Relaxed structures: P4/mmm TiAlN2(110) [rock salt (100)] on Pnma FeB(210)

2 cells of TiAlN2(110) on 1 of FeB(210), with [001] along [001]; the film is strained by −3.2% and −3.3% in the plane and +2.2% along its normal. The learned potential PET-MAD placed the film on the substrate, for up to three pairs of terminations. DFT then relaxed up to 6 Å on each side of the interface, with the rest of the substrate held and the rest of the film rigid, and the same atoms of each slab alone.

The interface (12 Al, 24 B, 24 Fe, 24 N and 12 Ti atoms), relaxed in r2SCAN+rVV10:
96
Lattice="4.0674 0 0 0 8.0003 0 0 0 38.4" pbc="T T F"
B 1.568 3.647 7.465
B 0.466 7.647 7.465
Fe 1.55 1.514 7.606
Fe 0.484 5.514 7.606
Fe 3.583 3.109 8.037
Fe 2.518 7.109 8.037
B 3.602 0.977 8.178
B 2.499 4.977 8.178
B 0.466 1.772 9.461
B 1.568 5.772 9.461
Fe 1.55 3.639 9.602
Fe 0.484 7.639 9.602
Fe 2.518 1.234 10.033
Fe 3.583 5.234 10.033
B 3.602 3.102 10.174
B 2.499 7.102 10.174
B 0.466 3.897 11.457
B 1.568 7.897 11.457
Fe 0.484 1.764 11.598
Fe 1.55 5.764 11.598
Fe 2.518 3.36 12.029
Fe 3.583 7.36 12.029
B 2.499 1.227 12.17
B 3.602 5.227 12.17
B 1.568 2.022 13.453
B 0.466 6.022 13.453
Fe 0.484 3.889 13.594
Fe 1.55 7.89 13.594
Fe 3.583 1.491 14.019
Fe 2.519 5.491 14.019
B 2.502 3.354 14.151
B 3.599 7.354 14.151
B 0.46 0.138 15.445
B 1.574 4.138 15.445
Fe 1.554 2.001 15.573
Fe 0.48 6.001 15.573
Fe 3.598 3.604 15.971
Fe 2.503 7.604 15.97
B 3.632 1.478 16.151
B 2.469 5.478 16.151
B 0.492 2.257 17.532
B 1.542 6.257 17.532
Fe 0.47 0.114 17.555
Fe 1.565 4.114 17.556
Fe 2.529 1.697 17.889
Fe 3.572 5.697 17.89
B 3.602 3.597 18.079
B 2.499 7.597 18.079
Ti 0.936 2.083 19.842
Ti 1.1 6.083 19.842
Al 3.052 0.038 20.224
Al 3.052 4.038 20.224
N 0.981 0.038 20.496
N 3.004 2.01 20.469
N 1.056 4.038 20.496
N 3.1 6.011 20.468
Al 3.041 2.01 22.377
Al 3.063 6.01 22.377
Ti 1.013 0.014 22.505
Ti 1.024 4.014 22.505
N 3.045 0.009 22.621
N 1.009 2.014 22.572
N 3.059 4.01 22.621
N 1.028 6.014 22.572
Al 3.05 0.009 24.622
Ti 1.016 2.011 24.648
Al 3.054 4.01 24.622
Ti 1.021 6.011 24.648
N 1.016 0.011 24.686
N 3.05 2.01 24.734
N 1.021 4.011 24.686
N 3.054 6.01 24.734
Ti 1.019 0.01 26.81
N 3.052 0.009 26.793
N 1.017 2.01 26.775
Al 3.053 2.01 26.787
Ti 1.019 4.01 26.81
N 3.052 4.009 26.793
N 1.017 6.01 26.775
Al 3.053 6.01 26.787
N 1.016 0.008 28.905
Al 3.052 0.009 28.887
Ti 1.019 2.009 28.854
N 3.051 2.007 28.865
N 1.016 4.009 28.905
Al 3.052 4.009 28.887
Ti 1.019 6.009 28.854
N 3.051 6.008 28.865
Ti 1.016 0.009 30.899
N 3.049 0.009 30.928
Al 3.05 2.01 30.911
Ti 1.016 4.009 30.899
N 3.049 4.009 30.928
Al 3.05 6.01 30.911
N 1.016 2.009 31.152
N 1.016 6.009 31.152

The strained slab of P4/mmm TiAlN2(110) [rock salt (100)] alone (12 Al, 24 N and 12 Ti atoms), relaxed in r2SCAN+rVV10:
48
Lattice="4.0674 0 0 0 8.0003 0 0 0 24" pbc="T T F"
N 1.019 3.988 6.584
N 1.019 7.988 6.584
Ti 1.019 1.988 6.811
N 3.053 1.988 6.776
Al 3.053 3.988 6.794
Ti 1.019 5.988 6.811
N 3.053 5.988 6.776
Al 3.053 7.988 6.794
N 1.019 1.988 8.817
Al 3.053 1.988 8.825
Ti 1.019 3.988 8.823
N 3.053 3.988 8.845
N 1.019 5.988 8.817
Al 3.053 5.988 8.825
Ti 1.019 7.988 8.823
N 3.053 7.988 8.845
Ti 1.019 1.988 10.888
N 3.053 1.988 10.935
N 1.019 3.988 10.949
Al 3.053 3.988 10.941
Ti 1.019 5.988 10.888
N 3.053 5.988 10.935
N 1.019 7.988 10.949
Al 3.053 7.988 10.941
N 1.018 1.988 13.029
Al 3.054 1.988 13.041
N 3.053 3.987 13.047
N 1.018 5.988 13.029
Al 3.054 5.989 13.041
N 3.053 7.988 13.047
Ti 1.02 3.988 13.064
Ti 1.02 7.989 13.064
Ti 1.02 1.987 15.108
N 3.052 1.986 15.119
Al 3.053 3.987 15.141
Ti 1.02 5.987 15.108
N 3.052 5.986 15.119
Al 3.053 7.987 15.141
N 1.018 3.987 15.159
N 1.018 7.987 15.159
Al 3.051 1.988 17.165
Ti 1.017 3.987 17.153
N 3.05 3.987 17.182
Al 3.051 5.988 17.165
Ti 1.017 7.987 17.153
N 3.05 7.987 17.182
N 1.017 1.987 17.407
N 1.017 5.987 17.407
